Relaxed structures from a DFT study of Ti on Hf's site in free-standing monolayer 1T-HfSe2

They can include metastable forms and reference structures, such as a clean host or a free molecule. Learned potentials proposed many of the starting structures, and made any amorphous part.

A slab (Hf35Se72Ti, charge +2), relaxed in r2SCAN+rVV10:
108
Lattice="22.5286 0 0 -11.2643 19.5103 0 0 0 19" pbc="T T F"
Se 5.607 1.089 7.942
Se 9.374 1.09 7.942
Se 13.14 1.09 7.939
Se 16.91 1.088 7.937
Se -0.006 4.336 7.941
Se 3.735 4.332 7.942
Se 7.497 4.342 7.94
Se 11.257 4.343 7.937
Se 15.018 4.342 7.936
Se 18.782 4.332 7.939
Se -1.88 7.591 7.945
Se 1.869 7.591 7.947
Se 5.619 7.593 7.943
Se 9.378 7.597 7.938
Se 13.137 7.597 7.937
Se 16.897 7.594 7.94
Se -3.759 10.849 7.944
Se -0.006 10.846 7.945
Se 3.747 10.848 7.944
Se 7.502 10.854 7.94
Se 11.258 10.854 7.936
Se 15.014 10.855 7.94
Se -5.641 14.106 7.944
Se -1.885 14.101 7.944
Se 1.872 14.1 7.943
Se 5.628 14.105 7.942
Se 9.385 14.118 7.937
Se 13.132 14.118 7.938
Se -7.524 17.357 7.94
Se -3.768 17.352 7.945
Se -0.007 17.351 7.942
Se 3.754 17.351 7.941
Se 7.512 17.357 7.937
Se 1.804 1.056 7.974
Se 20.713 1.055 7.973
Se 11.259 17.43 7.972
Ti -0.009 0.016 9.495
Hf 3.72 0.007 9.503
Hf 7.492 0.009 9.502
Hf 11.258 0.009 9.498
Hf 15.022 0.009 9.496
Hf 18.794 0.007 9.5
Hf -1.871 3.24 9.501
Hf 1.86 3.239 9.503
Hf 5.618 3.255 9.497
Hf 9.379 3.26 9.497
Hf 13.139 3.26 9.494
Hf 16.899 3.255 9.493
Hf -3.757 6.505 9.5
Hf -0.006 6.503 9.507
Hf 3.745 6.505 9.504
Hf 7.501 6.511 9.498
Hf 11.258 6.513 9.495
Hf 15.016 6.51 9.495
Hf -5.639 9.765 9.499
Hf -1.883 9.761 9.504
Hf 1.871 9.761 9.505
Hf 5.626 9.765 9.501
Hf 9.38 9.767 9.495
Hf 13.136 9.767 9.495
Hf -7.521 13.025 9.499
Hf -3.763 13.017 9.503
Hf -0.007 13.016 9.503
Hf 3.751 13.017 9.503
Hf 7.509 13.026 9.498
Hf 11.258 13.025 9.492
Hf -9.406 16.292 9.5
Hf -5.646 16.272 9.506
Hf -1.886 16.27 9.503
Hf 1.874 16.269 9.501
Hf 5.635 16.272 9.503
Hf 9.396 16.292 9.498
Se -0.007 2.097 11.027
Se -9.462 18.475 11.027
Se 9.448 18.475 11.025
Se 3.74 2.172 11.063
Se 7.498 2.177 11.058
Se 11.259 2.178 11.055
Se 15.019 2.177 11.053
Se 18.775 2.172 11.06
Se -1.879 5.411 11.062
Se 1.866 5.41 11.064
Se 5.624 5.424 11.059
Se 9.381 5.428 11.056
Se 13.137 5.428 11.053
Se 16.892 5.423 11.055
Se -3.762 8.674 11.059
Se -0.007 8.675 11.063
Se 3.749 8.675 11.061
Se 7.505 8.681 11.057
Se 11.259 8.682 11.054
Se 15.012 8.68 11.055
Se -5.644 11.935 11.058
Se -1.885 11.932 11.062
Se 1.873 11.932 11.062
Se 5.632 11.936 11.058
Se 9.384 11.938 11.054
Se 13.132 11.937 11.054
Se -7.529 15.196 11.061
Se -3.766 15.187 11.062
Se -0.006 15.186 11.06
Se 3.753 15.188 11.059
Se 7.516 15.197 11.059
Se 11.258 15.193 11.059
Se -5.656 18.44 11.062
Se -1.888 18.439 11.059
Se 1.877 18.439 11.056
Se 5.644 18.44 11.058

A slab (Hf35Se72Ti, charge +2), relaxed in r2SCAN+rVV10:
108
Lattice="22.5286 0 0 -11.2643 19.5103 0 0 0 19" pbc="T T F"
Se 9.381 1.095 7.837
Se -3.772 10.829 7.81
Se 0.013 10.831 7.816
Se -5.685 14.091 7.822
Se -1.88 14.104 7.776
Se 1.923 14.093 7.841
Se -3.782 17.369 7.784
Se 0.021 17.368 7.796
Se 5.559 1.078 7.855
Se 13.195 1.074 7.87
Se 3.723 4.328 7.872
Se 7.492 4.344 7.873
Se 11.272 4.341 7.875
Se 15.04 4.329 7.879
Se 18.793 4.347 7.915
Se -0.018 4.36 7.914
Se -1.88 7.585 7.863
Se 1.886 7.592 7.87
Se 5.635 7.601 7.909
Se 9.381 7.617 7.931
Se 13.127 7.599 7.903
Se 16.885 7.587 7.864
Se 3.801 10.841 7.883
Se 14.968 10.835 7.87
Se -7.656 17.308 7.918
Se 8.203 17.509 7.88
Se 10.681 17.564 7.946
Se 1.717 1.029 7.969
Se 17.004 1.038 7.954
Se 20.708 1.193 8.037
Se 7.526 10.883 7.999
Se 11.237 10.876 7.99
Se 5.708 14.174 8.039
Se 13.058 14.162 8.009
Se 3.896 17.299 7.956
Se 9.388 14.165 8.172
Hf -3.756 13.009 9.325
Hf -0.01 13.009 9.334
Hf -5.592 16.28 9.333
Hf -1.887 16.27 9.331
Hf 3.705 0.007 9.447
Hf 7.493 0.026 9.384
Hf 11.265 0.025 9.398
Hf 5.613 3.244 9.42
Hf 1.874 3.295 9.439
Hf 9.379 3.255 9.409
Hf 13.144 3.251 9.428
Hf 16.892 3.291 9.448
Hf -3.757 6.537 9.439
Hf -0.004 6.534 9.441
Hf 3.759 6.516 9.445
Hf 15.009 6.512 9.44
Hf -5.627 9.743 9.401
Hf 1.862 9.741 9.41
Hf -1.881 9.778 9.376
Hf 3.728 12.934 9.429
Hf 15.033 12.939 9.408
Hf 1.817 16.28 9.359
Hf 15.046 0.013 9.461
Hf -1.88 3.342 9.543
Hf 7.503 6.486 9.46
Hf 11.26 6.49 9.458
Hf 5.642 9.743 9.508
Hf 9.382 9.728 9.545
Hf 13.128 9.737 9.496
Hf 18.856 0.115 9.62
Ti -0.048 0.191 9.588
Hf 7.52 12.978 9.617
Hf 11.256 12.966 9.604
Hf 5.443 16.141 9.735
Hf -9.228 16.152 9.683
Hf 9.409 16.235 9.932
Se -5.606 11.947 10.946
Se -1.886 11.961 10.91
Se -3.755 15.187 10.896
Se -0.026 15.185 10.908
Se -5.649 18.411 10.937
Se -1.893 18.415 10.911
Se -9.522 18.453 10.936
Se 3.732 2.16 10.993
Se 7.495 2.15 10.961
Se 11.261 2.155 10.967
Se 15.03 2.167 11.002
Se 1.863 5.424 11.007
Se 5.613 5.397 10.996
Se 9.382 5.389 11.001
Se 13.151 5.403 10.997
Se 16.899 5.438 11.003
Se -1.876 5.526 11.048
Se -3.753 8.723 10.97
Se -0.011 8.726 10.974
Se 3.715 8.663 11.008
Se 15.051 8.669 10.999
Se 1.837 11.943 10.959
Se 1.866 18.414 10.955
Se 5.697 18.425 11.026
Se 0.003 2.195 11.062
Se 18.779 2.264 11.099
Se 7.491 8.637 11.061
Se 11.279 8.637 11.057
Se 5.566 11.9 11.077
Se 13.208 11.899 11.064
Se -7.394 15.143 11.062
Se 3.609 15.127 11.098
Se 9.39 11.883 11.161
Se 7.428 15.183 11.224
Se 11.371 15.164 11.221
Se 9.454 18.561 11.193

A slab (Hf35Se72Ti, charge +2), relaxed in r2SCAN+rVV10:
108
Lattice="22.5286 0 0 -11.2643 19.5103 0 0 0 19" pbc="T T F"
Se 16.883 7.554 7.84
Se -3.767 10.831 7.812
Se 0.018 10.831 7.845
Se 14.982 10.843 7.837
Se -1.875 14.11 7.841
Se 13.158 1.076 7.928
Se 11.263 4.327 7.937
Se 15.046 4.299 7.919
Se -1.857 7.546 7.866
Se 1.907 7.546 7.91
Se 9.376 7.592 7.939
Se 13.129 7.58 7.9
Se 3.764 10.827 7.906
Se 7.508 10.857 7.931
Se 11.243 10.88 7.917
Se -5.659 14.13 7.858
Se 1.885 14.095 7.892
Se -3.776 17.391 7.902
Se -0.005 17.358 7.9
Se 20.892 0.481 7.955
Se 16.981 1.035 7.982
Se 5.586 1.092 8.017
Se 9.37 1.094 7.951
Se -0.023 4.233 8.038
Se 18.873 4.236 7.972
Se 3.735 4.295 8.022
Se 7.489 4.326 7.984
Se 5.629 7.569 7.957
Se 5.62 14.093 7.953
Se 9.383 14.188 7.981
Se 13.101 14.226 7.964
Se 3.752 17.331 7.951
Se 7.422 17.292 8.031
Se -7.612 17.379 8.029
Se 10.863 17.852 7.954
Se 1.792 1.038 8.192
Hf 18.735 6.539 9.389
Hf 0.052 6.554 9.445
Hf -1.877 9.761 9.363
Hf 1.886 9.774 9.44
Hf 16.891 9.753 9.376
Hf -3.751 13.007 9.359
Hf -0.015 12.999 9.405
Hf 15.029 12.958 9.382
Hf -5.564 16.28 9.435
Hf -1.857 16.258 9.432
Hf 7.516 0.019 9.533
Hf 11.253 0.002 9.485
Hf 13.144 3.247 9.487
Hf 16.894 3.233 9.499
Hf 9.397 3.259 9.517
Hf 3.773 6.5 9.541
Hf 7.52 6.509 9.52
Hf 11.261 6.502 9.48
Hf 15.001 6.49 9.453
Hf 5.626 9.745 9.491
Hf 13.12 9.748 9.451
Hf 9.383 9.76 9.489
Hf 3.733 12.999 9.473
Hf 7.479 12.986 9.494
Hf 11.246 13.016 9.495
Hf 1.86 16.245 9.47
Hf 3.722 19.495 9.492
Hf 3.773 0.029 9.618
Hf 1.91 3.255 9.624
Hf 5.65 3.263 9.583
Hf 5.575 16.226 9.567
Hf 9.288 16.256 9.631
Hf 7.459 19.426 9.631
Hf -1.862 3.445 9.718
Hf -9.214 16.178 9.707
Ti 0.075 0.044 9.896
Se -3.762 8.68 10.943
Se -5.631 11.918 10.939
Se -1.907 11.909 10.939
Se 15.034 2.16 11.049
Se 13.16 5.424 11.03
Se 16.916 5.435 10.997
Se -0.034 8.685 10.983
Se 3.734 8.698 11.044
Se 11.278 8.685 11.03
Se 15.039 8.685 10.968
Se 1.829 11.905 11.002
Se 5.615 11.925 11.047
Se 9.389 11.941 11.049
Se 13.165 11.935 10.993
Se -3.762 15.142 10.975
Se -0.043 15.147 10.999
Se -1.865 18.397 11.037
Se 1.869 18.413 11.043
Se 18.814 2.134 11.058
Se 7.536 2.163 11.101
Se 11.284 2.161 11.052
Se 5.642 5.444 11.105
Se 9.407 5.431 11.065
Se -1.894 5.533 11.104
Se 1.855 5.469 11.099
Se 7.513 8.692 11.055
Se -7.422 15.108 11.093
Se 3.669 15.128 11.07
Se 7.452 15.15 11.126
Se 11.257 15.227 11.054
Se -5.6 18.383 11.091
Se 5.582 18.391 11.124
Se -0.04 2.16 11.174
Se 3.778 2.18 11.184
Se -9.413 18.395 11.169
Se 9.409 18.439 11.188

A slab (Hf35Se72Ti), relaxed in r2SCAN+rVV10:
108
Lattice="22.5286 0 0 -11.2643 19.5103 0 0 0 19" pbc="T T F"
Se 5.616 1.079 7.937
Se 9.383 1.081 7.945
Se 13.147 1.081 7.948
Se 16.912 1.078 7.942
Se 0 4.328 7.936
Se 3.742 4.324 7.937
Se 7.507 4.334 7.941
Se 11.265 4.335 7.945
Se 15.022 4.333 7.944
Se 18.785 4.324 7.939
Se -1.875 7.583 7.946
Se 1.874 7.584 7.945
Se 5.628 7.587 7.945
Se 9.386 7.589 7.946
Se 13.143 7.588 7.946
Se 16.9 7.585 7.945
Se -3.754 10.84 7.948
Se 0 10.839 7.95
Se 7.51 10.846 7.949
Se 11.264 10.843 7.945
Se 15.018 10.845 7.946
Se -5.635 14.095 7.947
Se 9.39 14.108 7.943
Se 13.136 14.107 7.941
Se -7.516 17.345 7.937
Se -3.759 17.342 7.946
Se 7.515 17.345 7.942
Se 1.811 1.045 7.969
Se 20.715 1.045 7.971
Se 3.755 10.841 7.951
Se -1.877 14.092 7.95
Se 1.879 14.092 7.953
Se 5.634 14.096 7.952
Se 0.001 17.342 7.951
Se 3.76 17.342 7.952
Se 11.263 17.418 7.973
Hf 3.728 0 9.492
Hf 7.5 0.001 9.498
Hf 11.265 0 9.504
Hf 15.03 0.001 9.505
Hf 18.802 0 9.497
Hf -1.862 3.225 9.494
Hf 1.861 3.227 9.494
Hf 5.622 3.247 9.489
Hf 16.905 3.247 9.493
Hf 9.383 3.251 9.498
Hf 13.144 3.25 9.501
Hf -3.749 6.493 9.498
Hf 0 6.493 9.502
Hf 3.749 6.494 9.497
Hf 7.507 6.502 9.499
Hf 11.265 6.503 9.501
Hf 15.022 6.502 9.5
Hf -5.631 9.754 9.502
Hf -1.878 9.752 9.504
Hf 1.877 9.751 9.505
Hf 5.631 9.755 9.504
Hf 9.387 9.758 9.502
Hf 13.141 9.759 9.501
Hf -7.514 13.015 9.5
Hf -3.757 13.009 9.504
Hf 0 13.006 9.508
Hf 3.757 13.008 9.509
Hf 7.514 13.015 9.504
Hf 11.263 13.018 9.495
Hf -9.4 16.281 9.496
Hf -5.641 16.265 9.502
Hf -1.881 16.26 9.506
Hf 1.879 16.26 9.509
Hf 5.639 16.264 9.51
Hf 9.398 16.283 9.5
Ti -11.262 19.505 9.49
Se 0.001 2.09 11.016
Se -9.455 18.467 11.016
Se 9.456 18.467 11.02
Se 3.747 2.163 11.05
Se 7.501 2.168 11.051
Se 11.263 2.169 11.056
Se 15.027 2.169 11.055
Se 18.784 2.164 11.054
Se -1.872 5.4 11.054
Se 1.872 5.4 11.053
Se 5.627 5.413 11.051
Se 9.384 5.418 11.055
Se 13.143 5.419 11.056
Se 16.901 5.414 11.053
Se -3.755 8.664 11.056
Se 0 8.663 11.058
Se 3.754 8.663 11.057
Se 7.51 8.67 11.057
Se 11.265 8.673 11.057
Se 15.019 8.671 11.056
Se -5.638 11.927 11.057
Se -1.88 11.921 11.06
Se 1.878 11.921 11.062
Se 5.638 11.926 11.061
Se 9.391 11.929 11.057
Se 13.139 11.93 11.054
Se -7.523 15.19 11.056
Se -3.761 15.178 11.059
Se -0.001 15.177 11.062
Se 3.76 15.178 11.064
Se 7.524 15.19 11.061
Se 11.266 15.185 11.055
Se -5.652 18.432 11.054
Se -1.885 18.43 11.057
Se 1.882 18.431 11.06
Se 5.653 18.433 11.06

A slab (Hf35Se72Ti, charge +1, net moment 1 μB), relaxed in r2SCAN+rVV10:
108
Lattice="22.5286 0 0 -11.2643 19.5103 0 0 0 19" pbc="T T F"
Se 5.615 1.078 7.936
Se 9.382 1.08 7.941
Se 13.147 1.08 7.943
Se 16.914 1.078 7.939
Se 0 4.327 7.936
Se 3.741 4.324 7.935
Se 7.506 4.334 7.936
Se 11.265 4.334 7.938
Se 15.024 4.333 7.937
Se 18.788 4.323 7.937
Se -1.874 7.584 7.943
Se 1.874 7.584 7.943
Se 5.627 7.587 7.941
Se 9.386 7.59 7.939
Se 13.143 7.589 7.939
Se 16.901 7.586 7.94
Se -3.754 10.841 7.945
Se 0 10.84 7.948
Se 3.754 10.841 7.948
Se 7.51 10.846 7.945
Se 11.264 10.845 7.941
Se 15.019 10.846 7.943
Se -5.635 14.095 7.947
Se -1.878 14.092 7.95
Se 9.391 14.108 7.943
Se 13.137 14.109 7.941
Se -7.517 17.345 7.939
Se -3.759 17.341 7.946
Se 0.001 17.34 7.949
Se 3.76 17.342 7.949
Se 7.516 17.345 7.942
Se 1.811 1.044 7.97
Se 20.717 1.045 7.971
Se 1.879 14.092 7.951
Se 5.635 14.096 7.95
Se 11.263 17.418 7.973
Hf 3.726 -0.001 9.495
Hf 7.499 0.001 9.498
Hf 11.264 0 9.501
Hf 15.029 0.001 9.502
Hf 18.801 0.001 9.498
Hf -1.863 3.227 9.497
Hf 1.861 3.227 9.494
Hf 5.62 3.246 9.488
Hf 16.904 3.248 9.49
Hf 9.383 3.251 9.493
Hf 13.143 3.25 9.495
Hf -3.749 6.494 9.495
Hf 0.001 6.494 9.501
Hf 3.75 6.494 9.496
Hf 7.506 6.501 9.493
Hf 11.264 6.504 9.494
Hf 15.022 6.503 9.494
Hf -5.632 9.755 9.499
Hf -1.878 9.752 9.503
Hf 1.878 9.753 9.503
Hf 5.632 9.755 9.501
Hf 9.387 9.757 9.498
Hf 13.142 9.759 9.497
Hf -7.514 13.016 9.501
Hf -3.758 13.009 9.505
Hf 0 13.007 9.508
Hf 3.758 13.009 9.509
Hf 7.515 13.015 9.503
Hf 11.263 13.016 9.495
Hf -9.4 16.28 9.5
Hf -5.64 16.265 9.506
Hf -1.88 16.26 9.507
Hf 1.88 16.26 9.509
Hf 5.64 16.265 9.508
Hf 9.398 16.282 9.502
Ti 11.264 19.506 9.491
Se 0.001 2.091 11.019
Se 5.629 5.414 11.049
Se -9.455 18.467 11.021
Se 9.455 18.467 11.022
Se 3.747 2.164 11.053
Se 7.503 2.169 11.05
Se 11.264 2.171 11.053
Se 15.026 2.17 11.053
Se 18.782 2.164 11.055
Se -1.873 5.402 11.055
Se 1.873 5.401 11.054
Se 9.385 5.419 11.051
Se 13.143 5.419 11.051
Se 16.9 5.414 11.051
Se -3.755 8.664 11.055
Se 0 8.664 11.058
Se 3.755 8.663 11.056
Se 7.511 8.669 11.055
Se 11.265 8.672 11.054
Se 15.019 8.67 11.054
Se -5.638 11.925 11.058
Se -1.88 11.921 11.062
Se 1.879 11.92 11.063
Se 5.639 11.925 11.06
Se 9.391 11.928 11.056
Se 13.139 11.927 11.055
Se -7.523 15.188 11.06
Se -3.761 15.178 11.062
Se -0.001 15.176 11.064
Se 3.761 15.178 11.065
Se 7.524 15.189 11.062
Se 11.265 15.184 11.059
Se -5.651 18.433 11.057
Se -1.884 18.431 11.058
Se 1.883 18.432 11.06
Se 5.651 18.433 11.06

A slab (Hf35Se72Ti, charge +2), relaxed in HSE06:
108
Lattice="22.623 0 0 -11.3115 19.5921 0 0 0 19" pbc="T T F"
Se -3.773 10.883 7.844
Se 20.983 0.429 7.859
Se 9.415 1.097 7.948
Se 13.211 1.086 7.921
Se 11.316 4.349 7.932
Se 15.113 4.331 7.917
Se -1.862 7.597 7.888
Se 1.919 7.593 7.915
Se 9.424 7.626 7.934
Se 13.194 7.618 7.907
Se 16.96 7.601 7.859
Se 0.024 10.884 7.868
Se 3.784 10.875 7.913
Se 7.546 10.897 7.926
Se 11.306 10.922 7.919
Se 15.062 10.887 7.859
Se 5.643 14.147 7.946
Se -5.664 14.18 7.887
Se -1.874 14.169 7.867
Se 1.896 14.155 7.906
Se -0.001 17.431 7.91
Se 3.763 17.404 7.944
Se -3.776 17.458 7.912
Se 10.862 17.959 7.859
Se 5.62 1.091 8
Se 17.047 1.051 7.961
Se -0.033 4.281 8.034
Se 3.754 4.322 8.002
Se 7.526 4.346 7.971
Se 18.959 4.288 7.978
Se 5.657 7.606 7.952
Se 9.432 14.237 7.963
Se 13.192 14.274 7.977
Se -7.62 17.423 8.032
Se 7.439 17.355 8
Se 1.807 1.044 8.146
Hf 18.812 6.589 9.413
Hf -5.653 9.798 9.41
Hf -1.875 9.812 9.395
Hf 15.112 12.997 9.412
Hf -3.752 13.063 9.394
Hf -0.004 13.059 9.429
Hf 7.553 0.023 9.533
Hf 11.305 0.007 9.49
Hf 9.44 3.276 9.509
Hf 13.205 3.266 9.483
Hf 16.974 3.253 9.488
Hf 3.796 6.529 9.536
Hf 7.557 6.537 9.512
Hf 11.313 6.531 9.478
Hf 15.068 6.521 9.466
Hf 0.064 6.602 9.456
Hf 1.905 9.822 9.458
Hf 5.659 9.786 9.495
Hf 9.431 9.803 9.487
Hf 13.181 9.789 9.467
Hf 7.519 13.037 9.482
Hf 3.757 13.053 9.481
Hf 11.304 13.074 9.491
Hf -5.562 16.346 9.454
Hf -1.853 16.33 9.454
Hf 1.871 16.318 9.478
Hf 3.739 19.585 9.478
Hf 3.792 0.023 9.592
Hf 1.915 3.272 9.594
Hf 5.674 3.276 9.563
Hf 5.591 16.289 9.553
Hf 9.311 16.325 9.596
Hf 7.482 19.495 9.594
Hf -1.869 3.518 9.735
Hf -9.2 16.215 9.731
Ti 0.078 0.045 9.794
Se 18.909 2.134 11.022
Se 11.334 2.177 11.05
Se 15.106 2.172 11.04
Se 13.215 5.446 11.033
Se 16.99 5.455 11.006
Se -3.769 8.723 10.976
Se -0.018 8.728 11.007
Se 11.325 8.72 11.035
Se 15.103 8.719 10.989
Se -5.641 11.968 10.976
Se -1.898 11.966 10.973
Se 1.855 11.96 11.023
Se 5.654 11.978 11.047
Se 9.434 11.996 11.043
Se 13.22 11.986 11.007
Se -3.761 15.214 11.005
Se -0.027 15.219 11.021
Se 11.304 15.31 11.023
Se -1.869 18.486 11.046
Se 1.889 18.5 11.044
Se -0.049 2.139 11.112
Se 7.564 2.179 11.093
Se 1.872 5.48 11.091
Se 5.67 5.46 11.095
Se 9.448 5.454 11.06
Se -1.892 5.586 11.136
Se 3.763 8.73 11.05
Se 7.553 8.726 11.053
Se -7.42 15.162 11.133
Se 3.699 15.198 11.076
Se 7.494 15.22 11.108
Se -9.484 18.48 11.11
Se -5.629 18.473 11.089
Se 5.617 18.473 11.105
Se 9.466 18.527 11.123
Se 3.785 2.184 11.156

A slab (Hf35Se72Ti, charge +2), relaxed in HSE06:
108
Lattice="22.623 0 0 -11.3115 19.5921 0 0 0 19" pbc="T T F"
Se -3.78 10.875 7.844
Se -1.885 14.158 7.816
Se -3.79 17.439 7.821
Se 0.013 17.435 7.821
Se 8.313 17.62 7.796
Se 17.071 1.049 7.928
Se 5.594 1.082 7.885
Se 9.42 1.098 7.864
Se 13.242 1.077 7.873
Se -0.002 4.391 7.925
Se 3.755 4.353 7.9
Se 7.527 4.364 7.906
Se 11.317 4.362 7.894
Se 15.098 4.355 7.879
Se 18.88 4.376 7.911
Se -1.878 7.621 7.885
Se 1.905 7.625 7.902
Se 5.665 7.633 7.945
Se 13.185 7.633 7.924
Se 16.96 7.624 7.881
Se 0.018 10.873 7.852
Se 3.816 10.876 7.914
Se 15.042 10.878 7.898
Se -5.693 14.146 7.863
Se 1.923 14.142 7.872
Se -7.661 17.368 7.95
Se 10.712 17.681 7.887
Se 1.737 1.039 7.979
Se 20.822 1.223 8.017
Se 9.422 7.647 7.96
Se 7.559 10.92 8.016
Se 11.293 10.914 8.006
Se 13.143 14.218 8.032
Se 3.891 17.352 7.963
Se 5.711 14.223 8.051
Se 9.437 14.212 8.152
Hf 7.528 0.026 9.421
Hf 11.315 0.025 9.42
Hf 15.114 0.008 9.446
Hf 9.425 3.268 9.437
Hf 13.205 3.261 9.435
Hf 16.965 3.307 9.433
Hf -3.769 6.565 9.45
Hf -5.643 9.778 9.432
Hf -1.884 9.816 9.409
Hf 1.873 9.776 9.448
Hf 15.113 12.981 9.444
Hf -3.763 13.058 9.368
Hf -0.01 13.058 9.373
Hf -5.595 16.345 9.378
Hf -1.892 16.336 9.373
Hf 1.81 16.344 9.385
Hf 3.724 0.003 9.468
Hf 1.895 3.311 9.454
Hf 5.645 3.257 9.455
Hf -1.88 3.37 9.539
Hf 3.783 6.542 9.485
Hf 7.542 6.514 9.497
Hf 11.312 6.515 9.483
Hf 15.075 6.538 9.456
Hf 0.004 6.562 9.466
Hf 5.671 9.78 9.542
Hf 13.188 9.775 9.522
Hf 3.737 12.975 9.457
Hf 18.951 0.134 9.574
Ti -0.052 0.216 9.573
Hf 9.429 9.772 9.568
Hf 7.553 13.032 9.616
Hf 11.314 13.022 9.608
Hf -9.224 16.202 9.717
Hf 5.43 16.188 9.751
Hf 9.461 16.303 9.865
Se -3.76 15.246 10.942
Se -0.022 15.246 10.947
Se -9.586 18.531 10.921
Se -1.89 18.495 10.945
Se 3.747 2.166 11.016
Se 7.535 2.161 10.996
Se 11.322 2.165 10.988
Se 15.106 2.168 10.994
Se 1.874 5.44 11.034
Se 5.644 5.418 11.034
Se 9.431 5.411 11.033
Se 13.215 5.419 11.014
Se 16.976 5.447 11.007
Se -3.765 8.747 10.998
Se 3.739 8.701 11.046
Se 15.117 8.697 11.024
Se -0.007 8.754 11.009
Se -5.623 11.986 10.986
Se -1.888 12.002 10.951
Se 1.849 11.988 10.998
Se -5.671 18.492 10.972
Se 1.89 18.497 10.965
Se 5.747 18.501 10.986
Se 0 2.193 11.059
Se 18.862 2.264 11.079
Se -1.882 5.541 11.063
Se 7.533 8.679 11.094
Se 11.33 8.676 11.083
Se 5.605 11.96 11.098
Se 13.259 11.951 11.087
Se -7.406 15.194 11.11
Se 3.612 15.182 11.133
Se 9.505 18.645 11.141
Se 9.433 11.949 11.169
Se 11.408 15.244 11.204
Se 7.476 15.274 11.189

A slab (Hf35Se72Ti), relaxed in HSE06:
108
Lattice="22.623 0 0 -11.3115 19.5921 0 0 0 19" pbc="T T F"
Se 5.633 1.082 7.95
Se 9.417 1.083 7.945
Se 13.201 1.083 7.939
Se 16.988 1.081 7.937
Se 0.003 4.345 7.946
Se 3.755 4.339 7.947
Se 7.534 4.349 7.941
Se 11.31 4.35 7.935
Se 18.87 4.34 7.938
Se 15.087 4.35 7.932
Se -1.879 7.614 7.947
Se 1.882 7.614 7.949
Se 5.649 7.616 7.942
Se 9.423 7.619 7.934
Se 13.199 7.62 7.933
Se 16.975 7.617 7.938
Se -3.768 10.887 7.945
Se 0 10.884 7.946
Se 3.769 10.885 7.944
Se 7.54 10.892 7.938
Se 11.312 10.892 7.935
Se 15.084 10.894 7.94
Se -1.887 14.152 7.947
Se 1.886 14.151 7.945
Se 5.659 14.156 7.944
Se 9.432 14.171 7.941
Se 13.193 14.173 7.945
Se -0.002 17.414 7.946
Se 3.777 17.415 7.944
Se 7.551 17.418 7.942
Se 1.81 1.045 7.987
Se 20.815 1.045 7.98
Se -5.659 14.158 7.95
Se -7.55 17.421 7.952
Se -3.779 17.416 7.952
Se 11.313 17.504 7.985
Hf 3.741 0.001 9.511
Hf 7.53 0.001 9.507
Hf 11.312 0 9.499
Hf 15.094 0.001 9.496
Hf 18.883 0 9.499
Hf -1.868 3.237 9.501
Hf 1.867 3.24 9.509
Hf 5.645 3.261 9.499
Hf 9.422 3.264 9.495
Hf 13.2 3.263 9.489
Hf 16.977 3.261 9.485
Hf -3.764 6.519 9.496
Hf 0.001 6.521 9.51
Hf 3.765 6.521 9.502
Hf 7.538 6.529 9.493
Hf 11.312 6.53 9.487
Hf 15.085 6.529 9.488
Hf -5.654 9.795 9.496
Hf -1.885 9.793 9.502
Hf 1.885 9.793 9.503
Hf 5.655 9.796 9.496
Hf 9.427 9.799 9.489
Hf 13.197 9.8 9.49
Hf -7.545 13.07 9.501
Hf -3.773 13.064 9.504
Hf 0 13.062 9.502
Hf 3.773 13.064 9.5
Hf 7.547 13.069 9.495
Hf 11.311 13.072 9.492
Hf -9.44 16.349 9.509
Hf -5.666 16.334 9.513
Hf -1.889 16.329 9.506
Hf 1.887 16.329 9.501
Hf 5.663 16.332 9.504
Hf 9.436 16.352 9.506
Ti -11.309 19.585 9.497
Se -0.001 2.088 11.023
Se 15.089 2.178 11.046
Se 9.427 5.443 11.048
Se 13.198 5.442 11.044
Se 16.969 5.436 11.046
Se 7.543 8.708 11.048
Se 11.312 8.708 11.045
Se 15.081 8.705 11.047
Se 9.428 11.976 11.049
Se -9.508 18.549 11.028
Se 9.501 18.548 11.021
Se 3.764 2.174 11.066
Se 7.537 2.179 11.057
Se 11.313 2.179 11.05
Se 18.859 2.173 11.054
Se -1.882 5.424 11.058
Se 1.881 5.426 11.063
Se 5.655 5.44 11.054
Se -3.771 8.701 11.053
Se 0 8.704 11.06
Se 3.772 8.704 11.055
Se -5.661 11.975 11.055
Se -1.886 11.972 11.058
Se 1.887 11.974 11.057
Se 5.662 11.977 11.052
Se 13.193 11.975 11.051
Se -3.774 15.24 11.062
Se 0.001 15.24 11.058
Se 3.776 15.242 11.057
Se 11.31 15.243 11.061
Se -7.555 15.251 11.065
Se 7.553 15.25 11.058
Se -5.675 18.509 11.068
Se -1.889 18.508 11.059
Se 1.892 18.508 11.053
Se 5.674 18.51 11.056
